Relaxed structures from a DFT study of gaseous SiCl3(acac); name: (acetylacetonato)trichlorosilane

They can include metastable forms and fragments. An ion may have rearranged or come apart. Learned potentials proposed many of the starting structures.

The cation of SiCl3(acac) (5 C, 3 Cl, 7 H, 2 O and 1 Si atoms, charge +1, doublet), relaxed in ωB97X-D3(BJ):
18
pbc="F F F"
Si 1.546 1.284 -0.756
Cl 3.186 1.863 0.188
Cl -1.172 0.52 -2.776
Cl 1.41 2.028 -2.597
C 0.708 -2.576 -0.386
C 0.553 -1.117 -0.179
O 1.459 -0.379 -0.791
C -0.468 -0.545 0.579
C -0.639 0.834 0.695
C -1.763 1.466 1.425
O 0.197 1.686 0.135
H -0.025 -3.153 0.191
H 0.586 -2.786 -1.462
H 1.732 -2.876 -0.113
H -1.187 -1.203 1.066
H -2.364 2.042 0.7
H -2.396 0.725 1.927
H -1.363 2.187 2.155

The anion of SiCl3(acac) (5 C, 3 Cl, 7 H, 2 O and 1 Si atoms, charge -1, doublet), relaxed in ωB97X-D3(BJ):
18
pbc="F F F"
Si 1.839 0.892 -0.115
Cl 3.733 -0.052 -0.1
Cl 1.267 2.085 -1.77
Cl 2.759 2.653 0.861
C -1.34 0.708 2.308
C -0.506 0.316 1.131
O 0.753 0.847 1.165
C -0.932 -0.466 0.063
C -0.07 -0.851 -0.958
C -0.461 -1.656 -2.158
O 1.241 -0.539 -0.897
H -2.35 0.276 2.236
H -0.878 0.364 3.252
H -1.429 1.808 2.379
H -1.975 -0.793 0.034
H 0.15 -2.574 -2.227
H -1.524 -1.939 -2.122
H -0.28 -1.079 -3.084

The neutral form of SiCl2(acac) (5 C, 2 Cl, 7 H, 2 O and 1 Si atoms, doublet), relaxed in ωB97X-D3(BJ):
17
pbc="F F F"
Si -1.504 -1.375 -0.56
Cl -2.598 -1.873 -2.174
Cl -2.028 -2.576 0.984
C -1.196 2.252 0.918
C -0.732 0.969 0.32
O -1.768 0.186 -0.171
C 0.586 0.537 0.214
C 1.008 -0.657 -0.36
C 2.417 -1.122 -0.497
O 0.083 -1.546 -0.891
H -1.757 2.847 0.176
H -0.344 2.848 1.274
H -1.877 2.065 1.766
H 1.359 1.197 0.614
H 2.67 -1.288 -1.559
H 3.115 -0.383 -0.081
H 2.565 -2.082 0.026

The cation of SiCl2(acac) (5 C, 2 Cl, 7 H, 2 O and 1 Si atoms, charge +1, singlet), relaxed in ωB97X-D3(BJ):
17
pbc="F F F"
Si -0.068 -0.817 -2.033
Cl 0.728 0.096 -3.596
Cl -0.942 -2.543 -2.447
C 2.223 -0.881 1.216
C 1.065 -0.514 0.365
O 1.089 -1.032 -0.845
C 0.024 0.312 0.789
C -1.052 0.651 -0.032
C -2.167 1.53 0.395
O -1.15 0.201 -1.266
H 2.158 -0.432 2.214
H 2.273 -1.979 1.296
H 3.148 -0.553 0.714
H 0.055 0.713 1.801
H -3.115 0.976 0.296
H -2.043 1.881 1.425
H -2.226 2.39 -0.294

The anion of SiCl2(acac) (5 C, 2 Cl, 7 H, 2 O and 1 Si atoms, charge -1, singlet), relaxed in ωB97X-D3(BJ):
17
pbc="F F F"
Si -1.368 -1.03 0.12
Cl -2.935 -0.907 -1.308
Cl -1.997 -2.937 0.878
C -1.407 2.047 0.381
C -0.753 0.696 0.361
O -1.222 -0.18 1.534
C 0.716 0.594 0.154
C 1.102 -0.62 -0.301
C 2.489 -1.078 -0.636
O 0.145 -1.582 -0.472
H -2.504 1.952 0.41
H -1.141 2.613 -0.528
H -1.094 2.644 1.262
H 1.44 1.402 0.32
H 2.524 -1.45 -1.673
H 3.21 -0.254 -0.524
H 2.793 -1.909 0.022
